Relaxed surfaces of W35C37 (P-6m2)

Miller indices refer to the conventional cell with roughly a = 2.9 Å, c = 102.0 Å. A slab's termination, or an adsorbate's site, needn't be the most stable one. Unless it was free, the lattice is the bulk crystal's, which may come from another functional.

A (0001) slab (37 C and 35 W atoms), relaxed in r2SCAN with the first 64 atoms held:
72
Lattice="2.9164 0 0 -1.4582 2.5257 0 0 0 114.9785" pbc="T T F"
C 0 1.684 12.957
W 0 0 14.38
C 0 1.684 15.794
W 0 0 17.215
C 0 1.684 18.629
W 0 0 20.05
C 0 1.684 21.465
W 0 0 22.884
C 0 1.684 24.3
W 0 0 25.718
C 0 1.684 27.134
W 0 0 28.551
C 0 1.684 29.968
W 0 0 31.385
C 0 1.684 32.802
W 0 0 34.219
C 0 1.684 35.636
W 0 0 37.053
C 0 1.684 38.47
W 0 0 39.887
C 0 1.684 41.305
W 0 0 42.72
C 0 1.684 44.14
W 0 0 45.555
C 0 1.684 46.975
W 0 0 48.389
C 0 1.684 49.811
W 0 0 51.225
C 0 1.684 52.647
W 0 0 54.068
C 0 1.684 55.468
W 0 0 56.884
C 0 1.684 58.234
C 0 1.684 59.578
W 0 0 60.928
C 0 1.684 62.344
W 0 0 63.744
C 0 1.684 65.165
W 0 0 66.587
C 0 1.684 68.002
W 0 0 69.423
C 0 1.684 70.837
W 0 0 72.258
C 0 1.684 73.672
W 0 0 75.092
C 0 1.684 76.508
W 0 0 77.926
C 0 1.684 79.342
W 0 0 80.759
C 0 1.684 82.176
W 0 0 83.593
C 0 1.684 85.01
W 0 0 86.427
C 0 1.684 87.844
W 0 0 89.261
C 0 1.684 90.679
W 0 0 92.095
C 0 1.684 93.514
W 0 0 94.929
C 0 1.684 96.349
W 0 0 97.763
C 0 1.684 99.185
W 0 0 100.599
C 0 1.684 102.021
C 0 1.684 7.569
W 0 0 8.647
C 0 1.684 10.159
W 0 0 11.535
W 0 0 103.443
C 0 1.684 104.819
W 0 0 106.33
C 0 1.684 107.409

A (0001) slab (74 C and 70 W atoms), relaxed in r2SCAN with the first 130 atoms held:
144
Lattice="2.9164 0 0 0 5.0513 0 0 0 116.3221" pbc="T T F"
C 0 1.684 12.957
C 1.458 4.209 12.957
W 0 0 14.38
W 1.458 2.526 14.38
C 0 1.684 15.794
C 1.458 4.209 15.794
W 0 0 17.215
W 1.458 2.526 17.215
C 0 1.684 18.629
C 1.458 4.209 18.629
W 0 0 20.05
W 1.458 2.526 20.05
C 0 1.684 21.465
C 1.458 4.209 21.465
W 0 0 22.884
W 1.458 2.526 22.884
C 0 1.684 24.3
C 1.458 4.209 24.3
W 0 0 25.718
W 1.458 2.526 25.718
C 0 1.684 27.134
C 1.458 4.209 27.134
W 0 0 28.551
W 1.458 2.526 28.551
C 0 1.684 29.968
C 1.458 4.209 29.968
W 0 0 31.385
W 1.458 2.526 31.385
C 0 1.684 32.802
C 1.458 4.209 32.802
W 0 0 34.219
W 1.458 2.526 34.219
C 0 1.684 35.636
C 1.458 4.209 35.636
W 0 0 37.053
W 1.458 2.526 37.053
C 0 1.684 38.47
C 1.458 4.209 38.47
W 0 0 39.887
W 1.458 2.526 39.887
C 0 1.684 41.305
C 1.458 4.209 41.305
W 0 0 42.72
W 1.458 2.526 42.72
C 0 1.684 44.14
C 1.458 4.209 44.14
W 0 0 45.555
W 1.458 2.526 45.555
C 0 1.684 46.975
C 1.458 4.209 46.975
W 0 0 48.389
W 1.458 2.526 48.389
C 0 1.684 49.811
C 1.458 4.209 49.811
W 0 0 51.225
W 1.458 2.526 51.225
C 0 1.684 52.647
C 1.458 4.209 52.647
W 0 0 54.068
W 1.458 2.526 54.068
C 0 1.684 55.468
C 1.458 4.209 55.468
W 0 0 56.884
W 1.458 2.526 56.884
C 0 1.684 58.234
C 1.458 4.209 58.234
C 0 1.684 59.578
C 1.458 4.209 59.578
W 0 0 60.928
W 1.458 2.526 60.928
C 0 1.684 62.344
C 1.458 4.209 62.344
W 0 0 63.744
W 1.458 2.526 63.744
C 0 1.684 65.165
C 1.458 4.209 65.165
W 0 0 66.587
W 1.458 2.526 66.587
C 0 1.684 68.002
C 1.458 4.209 68.002
W 0 0 69.423
W 1.458 2.526 69.423
C 0 1.684 70.837
C 1.458 4.209 70.837
W 0 0 72.258
W 1.458 2.526 72.258
C 0 1.684 73.672
C 1.458 4.209 73.672
W 0 0 75.092
W 1.458 2.526 75.092
C 0 1.684 76.508
C 1.458 4.209 76.508
W 0 0 77.926
W 1.458 2.526 77.926
C 0 1.684 79.342
C 1.458 4.209 79.342
W 0 0 80.759
W 1.458 2.526 80.759
C 0 1.684 82.176
C 1.458 4.209 82.176
W 0 0 83.593
W 1.458 2.526 83.593
C 0 1.684 85.01
C 1.458 4.209 85.01
W 0 0 86.427
W 1.458 2.526 86.427
C 0 1.684 87.844
C 1.458 4.209 87.844
W 0 0 89.261
W 1.458 2.526 89.261
C 0 1.684 90.679
C 1.458 4.209 90.679
W 0 0 92.095
W 1.458 2.526 92.095
C 0 1.684 93.514
C 1.458 4.209 93.514
W 0 0 94.929
W 1.458 2.526 94.929
C 0 1.684 96.349
C 1.458 4.209 96.349
W 0 0 97.763
W 1.458 2.526 97.763
C 0 1.684 99.185
C 1.458 4.209 99.185
W 0 0 100.599
W 1.458 2.526 100.599
C 0 1.684 102.021
C 1.458 4.209 102.021
W 0 0 103.442
W 1.458 2.526 103.442
C 1.458 4.1 7.586
W 0 0.005 8.674
W 1.458 2.499 8.728
C 0 1.712 10.122
C 1.458 4.205 10.139
W 0 0.001 11.543
W 1.458 2.52 11.541
C 1.458 4.196 104.819
C 0 1.714 104.91
W 0 5.041 106.149
W 1.458 2.496 106.473
C 0 1.474 107.701
C 1.458 4.378 107.835
C 0 0.124 108.19
